Relaxed point defects in MnLi3K2O4 (I41/acd)

Each is one defect in a periodic cell, named by the atoms that it adds and removes. Nearby atoms may have rearranged, and its site needn't be the most stable one. Unless it was free, the lattice is the bulk crystal's, which may come from another functional.

One O vacancy (K16Li24Mn8O31), relaxed in r2SCANh:
79
Lattice="-7.0488 7.0488 0 0 14.0976 0 -3.5244 -3.5244 -10.7285" pbc="T T T"
K -5.301 2.503 -10.715
K -5.306 9.519 -10.711
K -8.833 11.669 -10.718
K -8.777 15.213 -10.717
O -7.079 3.482 -8.902
O -7.091 7.062 -8.905
O -3.546 0.012 -8.755
O -3.54 3.447 -8.798
O -3.595 7.111 -8.813
O -7.047 10.625 -8.823
O -7.101 14.031 -8.827
O -3.51 10.546 -8.724
Mn -7.033 5.27 -8.254
Li -8.802 7.118 -8.118
Li -7.058 8.823 -8.068
Mn -7.089 12.329 -8.055
Li -3.698 12.331 -8.097
Li -7.058 15.834 -8.054
Li -8.765 17.465 -8.092
Mn -3.553 1.751 -8.023
Li -5.305 3.545 -7.978
Li -3.595 5.27 -8.007
Li -5.369 7.057 -7.988
Mn -3.569 8.795 -8.016
Li -8.814 10.538 -8.034
Li -5.302 10.587 -7.976
Li -8.886 14.047 -8.046
Li -5.355 14.123 -8.008
O -8.888 8.797 -7.256
O -8.787 12.305 -7.266
O -5.255 1.761 -7.239
O -5.355 5.299 -7.151
O -5.263 8.828 -7.212
O -5.4 12.359 -7.237
O -8.91 15.789 -7.246
K -2.971 3.522 -5.363
K -4.065 6.932 -5.391
K -7.455 7.156 -5.385
K -7.624 14.135 -5.393
K -6.453 3.609 -5.337
K -6.53 10.645 -5.321
K -4.12 14.124 -5.327
K -3.077 10.353 -5.233
O -1.669 1.798 -3.474
O -1.792 5.312 -3.484
O -5.32 8.795 -3.481
O -1.671 8.829 -3.468
O -5.204 12.317 -3.464
O -1.789 12.358 -3.483
O -5.193 5.262 -3.445
O -5.308 15.838 -3.45
Li -1.758 0.03 -2.722
Li -3.49 1.763 -2.674
Li -5.223 3.495 -2.68
Li -1.701 3.563 -2.706
Li -7.022 5.291 -2.681
Mn -3.49 5.289 -2.673
Li -5.287 7.021 -2.713
Li -1.759 7.079 -2.703
Mn -7.022 8.817 -2.679
Li -3.496 8.798 -2.67
Li -5.229 10.548 -2.701
Li -1.692 10.611 -2.717
Li -7.025 12.349 -2.68
Mn -3.488 12.34 -2.699
Li -5.284 14.068 -2.678
Mn -7.015 15.86 -2.686
O -3.463 3.584 -1.899
O -3.519 7 -1.924
O -7.046 7.107 -1.916
O -6.998 10.523 -1.911
O -3.469 10.627 -1.948
O -3.51 14.043 -1.909
O -7.042 14.156 -1.903
O -6.995 17.568 -1.913
K -5.276 8.119 -0.054
K -1.788 2.484 -0.024
K -1.73 9.582 -0.04
K -5.281 11.678 -0.04
